Relaxed structures from a DFT study of Sn on W's site at the 1/2⟨111⟩ 71° mixed dislocation in W (Im-3m)

They can include metastable forms and reference structures, such as a clean host or a free molecule. Learned potentials proposed many of the starting structures, and made any amorphous part.

The defect in the dipole's cell (SnW608), relaxed in PBEsol with the first 426 atoms held:
609
Lattice="37.532 0 -0.4553 1.2473 31.2353 0.4388 0 0 8.1959" pbc="T T T"
W 36.922 8.81 -0.157
W 33.022 10.916 -0.154
W 36.726 13.341 -0.213
W 25.342 1.913 -0.13
W 33.29 2.059 -0.055
W 29.279 4.149 -0.1
W 21.42 4.219 -0.142
W 37.208 4.397 -0.07
W 25.363 6.362 -0.116
W 33.159 6.452 -0.11
W 17.566 6.561 -0.118
W 29.231 8.595 -0.12
W 21.526 8.669 -0.101
W 25.385 10.83 -0.106
W 17.797 11.057 -0.054
W 29.192 13.066 -0.135
W 21.614 13.177 -0.065
W 37.399 0.061 0.01
W 13.908 8.953 -0.039
W 6.756 9.249 0.12
W 10.371 11.446 0.058
W 2.994 11.273 0.212
W 26.29 24.372 0.174
W 22.369 26.709 0.159
W 22.564 31.059 0.244
W 3.523 6.744 0.343
W 26.559 28.706 0.284
W 30.724 26.583 0.443
W 30.574 30.956 0.372
W 3.838 2.419 0.469
W 34.691 28.949 0.456
W 7.907 4.784 0.565
W 35.304 20.107 0.642
W 34.958 24.601 0.555
W 20.04 2.066 0.737
W 11.978 2.424 0.666
W 35.546 11.012 0.735
W 35.432 15.554 0.689
W 31.661 17.626 0.715
W 31.445 22.164 0.694
W 27.98 1.911 0.811
W 24.043 4.155 0.781
W 31.907 4.207 0.823
W 16.131 4.413 0.751
W 27.957 6.356 0.797
W 20.171 6.474 0.792
W 35.771 6.537 0.798
W 12.288 6.76 0.789
W 24.091 8.611 0.802
W 31.803 8.641 0.783
W 16.423 8.842 0.838
W 27.934 10.818 0.79
W 20.313 10.959 0.836
W 24.13 13.098 0.822
W 31.718 13.124 0.751
W 27.919 15.289 0.785
W 24.166 17.601 0.849
W 27.91 19.725 0.782
W 35.968 2.169 0.872
W 12.826 11.303 0.92
W 20.399 15.504 0.876
W 24.369 22.143 0.865
W 9.076 9.259 1.008
W 1.271 26.945 0.972
W 5.451 11.428 1.072
W 1.678 13.475 1.123
W 1.591 18.018 1.079
W 25.101 26.576 1.12
W 21.138 28.942 1.104
W 1.912 8.925 1.174
W 25.244 30.956 1.188
W 2.36 4.516 1.311
W 6.277 6.861 1.318
W 29.261 28.708 1.277
W 33.258 31.059 1.315
W 2.561 0.18 1.399
W 6.558 2.53 1.437
W 29.542 24.377 1.395
W 33.459 26.722 1.402
W 37.383 29.07 1.386
W 37.806 20.226 1.523
W 33.908 22.313 1.539
W 37.581 24.701 1.46
W 14.682 2.297 1.61
W 10.719 4.663 1.593
W 34.229 13.221 1.635
W 37.92 15.684 1.569
W 34.142 17.763 1.59
W 30.37 19.81 1.641
W 22.698 1.971 1.667
W 30.627 1.967 1.747
W 26.66 4.128 1.707
W 18.784 4.309 1.671
W 34.549 4.293 1.742
W 22.768 6.404 1.702
W 30.556 6.389 1.712
W 14.949 6.658 1.708
W 26.66 8.584 1.707
W 18.968 8.748 1.732
W 34.368 8.715 1.682
W 30.483 10.849 1.685
W 22.843 10.88 1.731
W 26.659 13.057 1.709
W 30.436 15.331 1.663
W 26.661 17.521 1.716
W 26.745 21.979 1.705
W 11.452 9.096 1.848
W 15.3 11.17 1.795
W 19.111 13.28 1.779
W 22.894 15.396 1.759
W 22.994 19.936 1.793
W 7.911 11.514 1.931
W 23.532 24.479 1.924
W 4.376 9.074 2.019
W 4.16 13.613 1.998
W 23.842 28.814 2.048
W 19.877 31.177 2.043
W 0.517 11.131 2.072
W 27.912 26.455 2.149
W 27.909 30.916 2.146
W 0.861 6.637 2.158
W 31.981 28.82 2.245
W 35.952 31.177 2.249
W 1.129 2.289 2.257
W 5.096 4.655 2.27
W 36.144 26.841 2.329
W 9.261 2.533 2.429
W 36.43 22.428 2.415
W 32.297 24.494 2.371
W 17.369 2.176 2.541
W 9.531 6.867 2.54
W 36.726 13.341 2.519
W 32.94 15.429 2.542
W 36.627 17.897 2.471
W 32.826 19.965 2.501
W 25.342 1.913 2.602
W 29.279 4.149 2.632
W 21.42 4.219 2.59
W 13.451 4.529 2.555
W 25.363 6.362 2.616
W 33.159 6.452 2.622
W 17.566 6.561 2.614
W 29.231 8.595 2.612
W 21.526 8.669 2.631
W 36.922 8.81 2.575
W 25.385 10.83 2.626
W 33.022 10.916 2.578
W 29.192 13.066 2.597
W 25.4 15.314 2.639
W 29.167 17.53 2.582
W 29.065 21.989 2.593
W 37.399 0.061 2.742
W 33.29 2.059 2.677
W 37.208 4.397 2.662
W 13.908 8.953 2.693
W 17.797 11.057 2.678
W 21.614 13.177 2.667
W 21.683 17.723 2.705
W 25.449 19.793 2.655
W 10.371 11.446 2.79
W 2.529 29.18 2.769
W 6.756 9.249 2.852
W 2.994 11.273 2.944
W 2.88 15.809 2.904
W 26.289 24.372 2.905
W 22.369 26.709 2.891
W 26.559 28.706 3.016
W 22.564 31.059 2.976
W 3.523 6.744 3.075
W 30.574 30.956 3.104
W 3.838 2.419 3.201
W 30.724 26.583 3.175
W 34.69 28.949 3.188
W 7.907 4.784 3.297
W 34.958 24.601 3.287
W 11.978 2.424 3.398
W 35.432 15.554 3.421
W 31.661 17.626 3.447
W 35.304 20.107 3.374
W 31.445 22.164 3.426
W 27.98 1.911 3.543
W 20.04 2.066 3.469
W 24.043 4.155 3.513
W 16.131 4.413 3.483
W 27.957 6.356 3.529
W 20.171 6.474 3.524
W 35.771 6.537 3.53
W 12.288 6.76 3.521
W 24.091 8.611 3.534
W 31.803 8.641 3.515
W 27.934 10.818 3.522
W 35.546 11.012 3.467
W 31.718 13.124 3.483
W 27.919 15.289 3.517
W 27.909 19.725 3.514
W 35.968 2.169 3.604
W 31.907 4.207 3.555
W 16.423 8.842 3.57
W 20.313 10.959 3.568
W 24.13 13.098 3.554
W 20.399 15.504 3.608
W 24.166 17.601 3.581
W 24.369 22.143 3.597
W 9.076 9.259 3.741
W 12.826 11.303 3.652
W 1.271 26.945 3.704
W 5.451 11.428 3.804
W 1.591 18.018 3.811
W 21.138 28.942 3.835
W 1.912 8.925 3.906
W 1.678 13.475 3.855
W 25.101 26.576 3.852
W 25.244 30.956 3.92
W 2.36 4.516 4.043
W 6.277 6.861 4.05
W 29.261 28.708 4.009
W 33.258 31.059 4.047
W 2.561 0.18 4.131
W 29.542 24.378 4.127
W 33.459 26.722 4.134
W 37.383 29.07 4.118
W 6.558 2.53 4.169
W 37.581 24.701 4.192
W 14.682 2.297 4.342
W 10.719 4.663 4.325
W 37.92 15.684 4.301
W 34.142 17.763 4.322
W 37.806 20.226 4.255
W 33.908 22.313 4.271
W 22.698 1.971 4.399
W 26.66 4.128 4.439
W 18.784 4.309 4.403
W 22.768 6.404 4.434
W 30.556 6.389 4.444
W 14.949 6.658 4.44
W 26.66 8.584 4.439
W 34.368 8.715 4.414
W 30.483 10.849 4.417
W 26.659 13.057 4.441
W 34.229 13.221 4.367
W 30.436 15.331 4.395
W 26.661 17.521 4.448
W 30.37 19.81 4.373
W 26.745 21.979 4.436
W 30.627 1.967 4.479
W 34.549 4.293 4.474
W 18.968 8.748 4.464
W 22.843 10.88 4.463
W 15.3 11.17 4.526
W 19.111 13.28 4.511
W 22.894 15.396 4.491
W 22.995 19.936 4.525
W 11.452 9.096 4.58
W 7.911 11.514 4.663
W 4.16 13.613 4.73
W 23.532 24.479 4.656
W 4.376 9.074 4.751
W 0.517 11.131 4.804
W 23.842 28.814 4.78
W 19.877 31.177 4.775
W 0.861 6.637 4.89
W 27.912 26.455 4.881
W 27.908 30.916 4.878
W 1.129 2.289 4.989
W 5.096 4.655 5.002
W 31.981 28.82 4.977
W 35.952 31.177 4.981
W 36.43 22.428 5.147
W 32.297 24.494 5.102
W 36.144 26.841 5.061
W 9.261 2.533 5.161
W 36.627 17.897 5.203
W 32.826 19.965 5.233
W 25.342 1.913 5.334
W 17.369 2.176 5.273
W 21.42 4.219 5.322
W 13.451 4.529 5.287
W 25.363 6.362 5.348
W 17.566 6.561 5.346
W 9.53 6.866 5.272
W 29.231 8.595 5.344
W 36.922 8.81 5.307
W 33.022 10.916 5.31
W 29.192 13.066 5.329
W 36.726 13.341 5.251
W 32.94 15.429 5.274
W 29.167 17.53 5.314
W 29.065 21.989 5.325
W 33.29 2.059 5.409
W 29.279 4.149 5.364
W 37.207 4.397 5.394
W 33.159 6.452 5.354
W 21.526 8.669 5.363
W 13.908 8.953 5.425
W 25.385 10.83 5.358
W 17.797 11.057 5.41
W 21.614 13.177 5.399
W 25.4 15.314 5.371
W 21.683 17.723 5.437
W 25.449 19.793 5.387
W 37.399 0.061 5.474
W 10.371 11.446 5.522
W 2.529 29.18 5.501
W 6.756 9.249 5.584
W 2.88 15.809 5.636
W 26.29 24.372 5.637
W 22.369 26.709 5.623
W 2.994 11.273 5.676
W 26.559 28.706 5.748
W 22.564 31.059 5.708
W 3.523 6.744 5.807
W 30.574 30.956 5.836
W 3.838 2.419 5.933
W 30.724 26.583 5.907
W 34.69 28.949 5.92
W 7.907 4.784 6.029
W 34.958 24.601 6.019
W 11.978 2.424 6.13
W 35.304 20.107 6.106
W 20.04 2.066 6.201
W 24.043 4.155 6.245
W 16.131 4.413 6.215
W 31.803 8.641 6.246
W 35.546 11.012 6.199
W 31.718 13.124 6.215
W 27.919 15.289 6.249
W 35.432 15.554 6.153
W 31.661 17.626 6.179
W 27.909 19.725 6.246
W 31.445 22.164 6.158
W 27.98 1.911 6.275
W 35.968 2.169 6.336
W 31.907 4.207 6.287
W 27.957 6.356 6.261
W 20.171 6.474 6.256
W 35.771 6.537 6.262
W 12.288 6.76 6.253
W 24.091 8.611 6.266
W 16.423 8.842 6.302
W 27.934 10.818 6.254
W 20.313 10.959 6.3
W 24.13 13.098 6.286
W 20.399 15.504 6.34
W 24.166 17.601 6.313
W 24.369 22.143 6.329
W 12.826 11.303 6.384
W 1.271 26.945 6.436
W 9.076 9.26 6.472
W 5.451 11.428 6.536
W 1.591 18.018 6.543
W 1.912 8.925 6.638
W 1.678 13.475 6.587
W 25.101 26.576 6.584
W 21.138 28.942 6.567
W 29.261 28.708 6.741
W 25.244 30.956 6.652
W 2.36 4.516 6.775
W 6.277 6.861 6.782
W 33.258 31.059 6.779
W 2.561 0.18 6.863
W 6.558 2.53 6.901
W 29.542 24.377 6.859
W 37.581 24.701 6.924
W 33.459 26.722 6.866
W 37.383 29.07 6.85
W 37.92 15.684 7.033
W 37.806 20.226 6.987
W 33.908 22.313 7.003
W 22.698 1.971 7.132
W 14.682 2.297 7.074
W 18.784 4.309 7.135
W 10.719 4.663 7.057
W 34.368 8.715 7.146
W 30.483 10.849 7.149
W 34.229 13.221 7.099
W 30.436 15.331 7.127
W 34.142 17.763 7.054
W 30.37 19.81 7.105
W 30.627 1.967 7.211
W 26.66 4.128 7.171
W 34.549 4.293 7.206
W 22.768 6.404 7.166
W 30.556 6.389 7.176
W 14.949 6.658 7.172
W 26.66 8.584 7.171
W 18.968 8.748 7.196
W 22.843 10.88 7.195
W 26.659 13.057 7.173
W 19.111 13.28 7.243
W 22.894 15.396 7.223
W 26.661 17.521 7.18
W 26.745 21.979 7.169
W 11.452 9.096 7.312
W 15.3 11.17 7.259
W 22.995 19.936 7.257
W 7.911 11.514 7.395
W 23.532 24.479 7.388
W 4.376 9.074 7.483
W 0.517 11.131 7.536
W 4.16 13.613 7.462
W 23.842 28.814 7.512
W 19.877 31.177 7.507
W 0.861 6.637 7.622
W 27.912 26.455 7.613
W 27.909 30.916 7.61
W 1.129 2.289 7.721
W 5.096 4.655 7.734
W 31.981 28.82 7.709
W 35.952 31.177 7.713
W 32.297 24.494 7.835
W 36.144 26.841 7.793
W 9.261 2.532 7.893
W 36.627 17.897 7.935
W 36.43 22.428 7.879
W 17.369 2.176 8.005
W 13.451 4.529 8.019
W 9.531 6.866 8.004
W 32.94 15.429 8.006
W 29.167 17.53 8.046
W 32.826 19.965 7.965
W 25.4 15.314 8.103
W 25.449 19.793 8.119
W 29.065 21.989 8.057
W 21.683 17.723 8.169
W 2.529 29.18 8.234
W 2.88 15.809 8.368
W 6.652 13.706 0.131
W 7.91 0.325 0.568
W 15.944 0.063 0.671
W 16.62 13.393 0.892
W 16.711 17.957 0.936
W 20.523 20.068 0.919
W 9.159 13.715 0.997
W 12.927 15.84 0.956
W 9.157 18.173 1.007
W 5.335 20.39 1.029
W 12.974 20.363 0.978
W 1.451 22.523 1.032
W 16.863 22.491 0.985
W 9.168 22.654 1.002
W 20.874 24.581 1.006
W 13.049 24.83 1.008
W 5.261 24.851 1.003
W 17.039 26.932 1.043
W 9.155 27.119 1.01
W 5.191 29.274 0.968
W 13.124 29.271 1.047
W 5.383 15.906 1.051
W 10.575 0.283 1.526
W 15.422 15.732 1.838
W 19.201 17.846 1.822
W 11.654 13.638 1.864
W 7.899 15.944 1.932
W 11.692 18.131 1.895
W 15.514 20.272 1.881
W 7.878 20.417 1.928
W 19.405 22.397 1.879
W 4.015 22.598 1.931
W 15.658 24.771 1.927
W 7.853 24.885 1.92
W 3.913 27.033 1.891
W 11.779 27.094 1.937
W 7.836 29.333 1.906
W 4.103 18.114 1.964
W 11.729 22.629 1.967
W 19.69 26.826 1.963
W 15.782 29.176 1.977
W 5.245 0.283 2.342
W 13.256 0.183 2.468
W 14.137 13.513 2.739
W 17.912 15.618 2.722
W 10.417 15.923 2.805
W 14.205 18.064 2.775
W 6.629 18.171 2.848
W 18.027 20.184 2.767
W 10.429 20.397 2.822
W 21.914 22.286 2.753
W 6.592 22.644 2.83
W 14.308 22.569 2.818
W 18.257 24.676 2.83
W 2.658 24.788 2.822
W 10.449 24.89 2.833
W 6.541 27.094 2.813
W 10.477 29.328 2.842
W 6.653 13.707 2.864
W 2.796 20.322 2.867
W 14.399 27.018 2.851
W 18.455 29.064 2.904
W 7.911 0.326 3.301
W 15.944 0.063 3.404
W 16.62 13.392 3.624
W 9.159 13.715 3.73
W 12.928 15.842 3.689
W 16.709 17.957 3.668
W 9.163 18.184 3.74
W 20.523 20.068 3.652
W 12.983 20.346 3.712
W 16.849 22.49 3.718
W 9.147 22.654 3.736
W 20.875 24.582 3.739
W 5.262 24.849 3.735
W 13.06 24.847 3.741
W 9.162 27.108 3.743
W 5.19 29.274 3.701
W 5.383 15.906 3.785
W 5.335 20.392 3.762
W 1.451 22.523 3.764
W 17.037 26.933 3.777
W 13.125 29.269 3.78
W 10.576 0.283 4.257
W 11.655 13.638 4.596
W 15.423 15.731 4.568
W 19.201 17.846 4.553
W 11.689 18.13 4.619
W 15.516 20.275 4.605
W 19.401 22.397 4.608
W 11.73 22.628 4.587
W 7.854 24.889 4.644
W 3.912 27.032 4.623
W 7.838 29.331 4.635
W 7.9 15.948 4.661
W 4.102 18.115 4.695
W 7.88 20.414 4.652
W 4.011 22.598 4.66
W 15.66 24.767 4.651
W 19.689 26.826 4.694
W 11.775 27.094 4.661
W 15.785 29.179 4.706
W 5.245 0.283 5.074
W 13.257 0.183 5.201
W 14.137 13.513 5.472
W 17.911 15.618 5.455
W 10.419 15.921 5.538
W 14.21 18.055 5.51
W 18.027 20.182 5.5
W 21.914 22.286 5.485
W 6.539 27.093 5.546
W 6.653 13.708 5.596
W 6.627 18.171 5.581
W 2.796 20.322 5.6
W 10.438 20.414 5.557
W 6.579 22.644 5.564
W 14.287 22.569 5.553
W 18.258 24.678 5.563
W 2.658 24.787 5.555
W 10.46 24.872 5.567
W 14.407 27.029 5.585
W 18.454 29.065 5.637
W 10.477 29.329 5.575
W 7.911 0.324 6.032
W 15.945 0.064 6.136
W 16.621 13.391 6.356
W 12.927 15.84 6.419
W 16.711 17.957 6.399
W 20.522 20.069 6.383
W 13.003 20.306 6.426
W 16.862 22.49 6.442
W 9.1 22.654 6.449
W 5.192 29.273 6.432
W 9.159 13.717 6.461
W 5.384 15.907 6.516
W 9.158 18.173 6.465
W 5.335 20.39 6.492
W 1.449 22.523 6.497
W 20.873 24.581 6.47
W 5.261 24.851 6.466
W 13.086 24.888 6.455
W 17.039 26.932 6.507
W 9.154 27.119 6.467
W 13.124 29.27 6.51
W 10.575 0.284 6.99
W 11.655 13.637 7.328
W 15.421 15.734 7.3
W 19.202 17.845 7.286
W 15.517 20.272 7.342
W 19.4 22.397 7.342
W 7.901 15.949 7.395
W 4.101 18.114 7.427
W 11.691 18.127 7.356
W 7.876 20.414 7.388
W 4.017 22.598 7.393
Sn 11.73 22.632 7.374
W 15.662 24.771 7.386
W 7.852 24.889 7.38
W 19.691 26.827 7.427
W 3.911 27.033 7.355
W 11.777 27.097 7.396
W 15.782 29.175 7.439
W 7.839 29.329 7.369
W 5.244 0.285 7.805
W 13.257 0.181 7.933
W 14.137 13.514 8.204
W 17.911 15.619 8.186
W 14.211 18.052 8.247
W 18.027 20.182 8.233
W 21.916 22.286 8.216
W 10.419 15.922 8.271
W 6.627 18.171 8.313
W 2.797 20.323 8.332
W 10.408 20.357 8.306
W 6.579 22.644 8.302
W 14.355 22.567 8.301
W 18.258 24.678 8.296
W 2.659 24.787 8.287
W 10.425 24.93 8.316
W 14.407 27.028 8.323
W 6.539 27.093 8.279
W 10.477 29.329 8.308
W 18.453 29.064 8.368
